Relaxed surfaces of La3Th9Sb13Te3 (R3)

Miller indices refer to the conventional cell with roughly a = 13.4 Å, c = 16.4 Å. A slab's termination, or an adsorbate's site, needn't be the most stable one. Unless it was free, the lattice is the bulk crystal's, which may come from another functional.

A (10-11) slab (6 La, 26 Sb, 6 Te and 18 Th atoms), relaxed in r2SCAN+rVV10 with the first 31 atoms held:
56
Lattice="9.4753 0 0 0.0073 9.4753 0 0 0 34.1117" pbc="T T F"
Th 2.394 4.74 12.089
Sb 8.769 3.993 12.501
Sb 5.491 5.493 12.554
Th 8.31 7.083 13.278
La 5.968 2.361 13.355
Sb 8.783 0.693 14.001
Sb 5.491 8.668 14.016
Th 2.4 9.445 14.478
Te 3.102 3.106 14.935
Sb 1.646 6.372 14.902
La 9.432 3.507 15.669
Th 4.723 5.954 15.666
Te 7.855 6.374 16.415
Sb 6.297 3.181 16.491
La 7.117 0.045 16.816
Sb 0.81 0.706 17.299
Sb 3.992 8.719 17.295
Th 1.227 7.08 18.046
Th 3.525 2.355 18.066
Sb 0.761 3.984 18.8
Sb 4.008 5.472 18.783
Th 7.125 4.754 19.263
Te 6.374 1.623 19.684
Sb 7.892 7.83 19.68
Th 0.036 1.166 20.391
Th 4.748 8.252 20.391
Sb 3.109 1.589 21.142
Sb 1.651 7.83 21.143
Th 2.402 4.732 21.564
Sb 8.776 3.985 21.976
Sb 5.498 5.486 22.029
Sb 1.054 0.532 7.743
Sb 3.678 8.94 7.752
Th 3.319 2.439 8.805
Th 1.368 7.042 8.81
Sb 0.605 3.98 9.22
Sb 4.113 5.489 9.24
Te 6.341 1.715 9.954
Th 7.114 4.789 9.997
Sb 7.911 7.788 10.068
Th 9.422 1.148 10.843
Th 4.807 8.304 10.828
Sb 3.043 1.582 11.706
Sb 1.7 7.866 11.719
La 5.932 2.323 22.888
Th 8.343 7.107 22.851
Sb 8.879 0.757 23.619
Sb 5.418 8.593 23.608
Th 2.42 9.428 23.709
Te 3.007 2.983 24.518
Sb 1.738 6.46 24.484
Th 4.792 5.622 24.997
La 9.386 3.795 25.062
La 7.088 0.083 26.045
Te 7.713 6.466 26.004
Sb 6.366 3.063 26.073

A (10-11) slab (6 La, 26 Sb, 6 Te and 18 Th atoms), relaxed in r2SCAN+rVV10 with the first 31 atoms held:
56
Lattice="9.4753 0 0 0.0073 9.4753 0 0 0 34.5149" pbc="T T F"
Sb 3.102 1.596 12.472
Sb 1.644 7.837 12.473
Th 2.394 4.74 12.894
Sb 8.769 3.993 13.306
Sb 5.491 5.493 13.359
Th 8.31 7.083 14.083
La 5.968 2.361 14.16
Sb 8.783 0.693 14.805
Sb 5.491 8.668 14.821
Th 2.4 9.445 15.283
Te 3.102 3.106 15.74
Sb 1.646 6.372 15.707
La 9.432 3.507 16.473
Th 4.723 5.954 16.471
Te 7.855 6.374 17.22
Sb 6.297 3.181 17.295
La 7.117 0.045 17.621
Sb 0.81 0.706 18.104
Sb 3.992 8.719 18.1
Th 3.525 2.355 18.871
Th 1.227 7.08 18.851
Sb 0.761 3.984 19.605
Sb 4.008 5.472 19.588
Th 7.125 4.754 20.068
Te 6.374 1.623 20.489
Sb 7.892 7.83 20.485
Th 0.036 1.166 21.196
Th 4.748 8.252 21.196
Sb 3.109 1.589 21.947
Sb 1.651 7.83 21.948
Th 2.402 4.732 22.369
Sb 6.148 3.258 7.866
La 7.066 0.345 8.322
Sb 0.977 0.625 8.562
Sb 3.877 8.801 8.579
Th 3.493 2.473 9.435
Th 1.416 7.042 9.537
Sb 0.693 3.976 10.03
Sb 4.052 5.522 10.148
Th 7.066 4.627 10.582
Sb 7.888 7.729 10.773
Te 6.362 1.572 11.114
Th 0.054 1.171 11.683
Th 4.784 8.235 11.69
Sb 5.503 5.406 22.744
Sb 8.784 4.017 22.764
La 6.086 2.321 23.728
Th 8.225 7.077 23.733
Sb 8.853 0.7 24.488
Sb 5.468 8.671 24.454
Th 2.427 9.427 24.497
Sb 1.507 6.485 25.289
Th 4.516 5.918 25.549
Te 3.42 2.888 25.576
La 0.299 3.554 25.672
Te 7.263 5.145 26.503

A (10-10) slab (9 La, 39 Sb, 9 Te and 27 Th atoms), relaxed in r2SCAN+rVV10 with the first 36 atoms held:
84
Lattice="13.4052 0 0 0 16.3991 0 0 0 27.2367" pbc="T T F"
Sb 10.025 3.663 11.584
Sb 3.308 7.726 11.586
Te 10.062 11.89 11.577
Sb 3.354 15.98 11.603
Te 12.359 0.957 11.712
Sb 1.065 5.047 11.69
Sb 12.371 9.129 11.677
Sb 1.072 13.192 11.738
Sb 6.703 2.642 12.308
Sb 6.703 6.679 12.308
Sb 6.703 10.988 12.308
Sb 6.703 14.956 12.308
Th 9.191 0.664 12.786
Th 4.182 4.758 12.782
La 9.151 8.893 12.784
Th 4.158 13.021 12.799
Sb 2.322 2.26 13.599
Te 11.093 6.423 13.634
Sb 2.284 10.514 13.629
Th 0.847 7.555 13.728
Sb 11.117 14.596 13.662
La 12.593 3.427 13.819
Th 12.575 11.597 13.783
Th 0.849 15.691 13.757
Th 5.044 0.664 14.224
La 5.066 8.893 14.19
Th 8.374 4.758 14.253
Th 8.4 13.021 14.265
Te 3.359 6.423 15.447
Sb 10.011 2.26 15.456
Sb 5.668 3.663 15.547
Sb 10.057 10.514 15.473
Sb 3.322 14.596 15.453
Sb 7.775 7.726 15.608
Te 5.656 11.89 15.582
Sb 7.767 15.98 15.56
Te 5.319 6.619 7.874
Sb 8.242 10.947 7.861
Sb 7.968 2.415 8.02
Sb 0.059 0.105 8.364
Sb 13.257 4.06 8.462
Sb 0.185 8.126 8.472
Sb 13.263 12.121 8.459
Th 10.937 2.007 9.007
Th 2.423 6.042 9.008
Th 10.984 10.065 8.982
La 2.119 14.279 8.955
Sb 9.133 7.525 9.624
Te 4.387 11.962 9.564
Sb 4.297 3.484 9.738
La 6.225 8.992 9.7
Sb 8.989 15.824 9.684
Th 7.299 4.83 9.786
Th 6.091 0.808 9.992
Th 7.569 12.929 9.976
La 11.795 14.427 10.309
Th 1.58 2.123 10.396
Th 11.819 6.172 10.397
Th 1.632 10.302 10.418
Sb 0.032 13.469 16.081
Sb 0.065 1.171 16.455
Sb 13.32 5.447 16.525
Sb 0.1 9.464 16.474
Th 2.663 11.552 16.632
La 2.578 3.346 16.704
Th 10.769 7.582 16.73
Th 10.858 15.616 16.826
Th 7.546 2.083 17.482
Th 7.653 10.24 17.521
Th 5.848 6.144 17.559
Sb 8.839 13.18 17.637
Sb 8.858 5.005 17.741
La 5.777 14.375 17.655
Sb 4.566 9.089 17.826
Te 4.474 0.9 17.899
La 11.501 3.22 18.02
Th 1.967 7.326 18.009
Th 11.587 11.672 18.043
Th 1.609 15.228 18.081
Sb 9.999 9.204 19.249
Sb 3.428 13.012 19.226
Te 9.703 0.93 19.332
Sb 3.546 5.075 19.287
Sb 12.359 14.374 19.386

A (10-14) slab (9 La, 39 Sb, 9 Te and 27 Th atoms), relaxed in r2SCAN+rVV10 with the first 36 atoms held:
84
Lattice="13.4052 0 0 0 16.4159 0 0 0 27.2506" pbc="T T F"
Sb 6.703 0.395 11.501
Sb 9.025 3.176 11.63
Sb 0 4.52 11.56
Sb 6.703 8.629 11.575
Sb 11.117 7.232 11.686
Sb 8.987 11.373 11.692
Sb 0 12.777 11.699
Te 11.093 15.476 11.702
Sb 3.308 1.425 12.248
Sb 3.322 5.543 12.282
Sb 3.354 9.634 12.306
Te 3.359 13.766 12.306
Th 0.849 7.507 12.75
La 5.891 3.357 12.804
Th 5.873 11.589 12.764
Th 0.847 15.763 12.8
Sb 12.371 1.806 13.602
Sb 7.767 5.904 13.623
Te 12.359 9.99 13.639
Sb 7.775 14.048 13.588
La 9.151 0.684 13.748
Th 10.885 4.777 13.714
Th 9.191 8.88 13.721
Th 10.861 12.991 13.779
Th 1.671 3.391 14.204
Th 5.044 7.524 14.199
La 5.066 15.774 14.216
Th 1.698 11.608 14.268
Sb 0 5.865 15.367
Sb 6.703 9.989 15.426
Sb 0 14.098 15.441
Sb 2.322 8.645 15.496
Sb 2.284 0.426 15.558
Sb 6.703 1.83 15.565
Te 4.39 4.529 15.568
Sb 4.414 12.701 15.552
Sb 4.743 1.562 7.89
Sb 1.979 5.633 7.919
Te 4.723 9.675 7.87
Te 9.763 8.219 8.345
Sb 10.214 4.166 8.447
Sb 9.992 12.343 8.389
Sb 9.848 0.081 8.454
Th 7.633 2.149 8.981
Th 12.534 6.189 9.013
Th 7.567 10.391 9.04
La 12.23 14.462 8.96
Sb 1.007 0.411 9.601
Te 5.771 4.764 9.599
Sb 5.663 12.953 9.618
Th 2.743 3.333 9.745
Sb 0.942 8.755 9.706
Th 3.852 7.443 9.791
La 2.703 11.494 9.92
Th 4.167 15.869 9.934
La 11.635 10.22 10.337
Th 11.697 1.993 10.368
Th 8.491 6.096 10.43
Th 8.408 14.285 10.401
Sb 10.084 15.208 16.096
Sb 9.919 6.918 16.375
Sb 10.099 11.088 16.359
Th 12.741 0.693 16.622
Te 10.161 2.822 16.64
Th 7.423 4.792 16.695
La 12.72 8.892 16.773
Th 7.51 13.046 16.757
Th 4.223 2.03 17.545
Th 4.158 10.212 17.509
Th 2.396 14.318 17.5
La 2.463 6.173 17.629
Sb 5.623 7.294 17.645
Sb 1.21 3.152 17.655
Sb 1.13 11.48 17.723
Th 8.16 9.117 17.918
Te 5.389 15.485 17.944
Th 11.736 13.374 18.041
Th 8.181 0.599 18.052
La 12.048 5.084 18.1
Sb 6.605 3.096 19.208
Sb 6.488 11.29 19.223
Sb 0.172 15.587 19.205
Sb 9.009 14.283 19.301
Sb 0.212 7.394 19.369

A (12-32) slab (9 La, 39 Sb, 9 Te and 27 Th atoms), relaxed in r2SCAN+rVV10 with the first 36 atoms held:
84
Lattice="13.395 0 0 -0.0103 16.4159 0 0 0 27.1723" pbc="T T F"
Sb 0.99 0.404 11.573
Te 12.362 4.528 11.615
Sb 1.048 8.638 11.61
Sb 12.331 12.76 11.585
Sb 10.051 1.769 11.712
Sb 3.356 5.914 11.713
Te 10.048 10.013 11.741
Sb 3.324 14.058 11.689
La 1.709 3.366 12.928
Th 1.66 11.598 12.923
Th 11.682 15.731 12.928
Th 11.732 7.529 12.982
Th 7.581 0.674 13.422
Th 5.882 4.829 13.424
Th 7.507 8.873 13.413
Th 5.835 12.988 13.397
Sb 4.382 10 13.537
Sb 8.948 14.128 13.496
Sb 4.507 1.842 13.606
Sb 8.988 5.909 13.56
La 2.512 15.784 14.348
Th 10.849 3.417 14.398
Th 2.491 7.534 14.359
La 10.847 11.637 14.446
Sb 13.332 1.433 14.886
Sb 13.366 5.551 14.89
Sb 0.005 9.642 14.875
Te 0.005 13.775 14.87
Sb 7.677 11.347 15.442
Sb 7.746 3.165 15.479
Sb 5.634 7.287 15.454
Te 5.654 15.471 15.483
Sb 10.053 0.441 15.582
Te 3.35 4.54 15.61
Sb 10.021 8.585 15.558
Sb 3.344 12.712 15.581
Sb 10.265 3.149 7.849
Te 3.181 15.41 7.82
Sb 3.152 7.409 7.903
Sb 10.271 11.489 7.951
La 8.61 9.093 9.095
Th 8.731 0.885 9.162
Th 4.678 5.091 9.172
Th 4.784 13.17 9.237
Sb 2.139 3.233 9.25
Sb 11.239 15.489 9.322
Sb 11.3 7.354 9.412
Sb 2.187 11.404 9.381
Th 12.523 2.037 9.618
Th 0.89 6.171 9.629
Th 12.532 10.285 9.649
Th 0.852 14.327 9.661
La 9.34 4.868 10.443
La 4.038 0.728 10.517
Te 6.61 2.91 10.541
Th 4.046 8.939 10.527
Th 9.338 13.043 10.48
Sb 6.793 15.201 10.627
Sb 6.62 11.089 10.741
Sb 6.705 6.986 10.752
Th 5.148 1.977 16.829
Th 8.287 6.045 16.757
Th 5.058 10.196 16.783
La 8.305 14.291 16.828
Th 12.562 7.542 17.227
Th 0.569 3.429 17.316
Sb 10.985 4.683 17.442
Th 12.849 15.736 17.438
Sb 2.406 0.694 17.476
Sb 2.267 8.548 17.531
Th 0.512 11.599 17.463
Sb 11.072 12.986 17.533
Th 9.148 2.058 18.161
La 4.49 6.15 18.247
La 9.162 10.472 18.215
Th 4.215 14.484 18.165
Sb 6.395 12.322 18.694
Sb 6.784 0.07 18.775
Sb 6.696 4.054 18.753
Te 6.897 8.269 18.754
Sb 1.367 6.182 19.071
Sb 12.093 1.687 19.212
Sb 1.382 13.863 19.242
Te 12.104 9.723 19.337
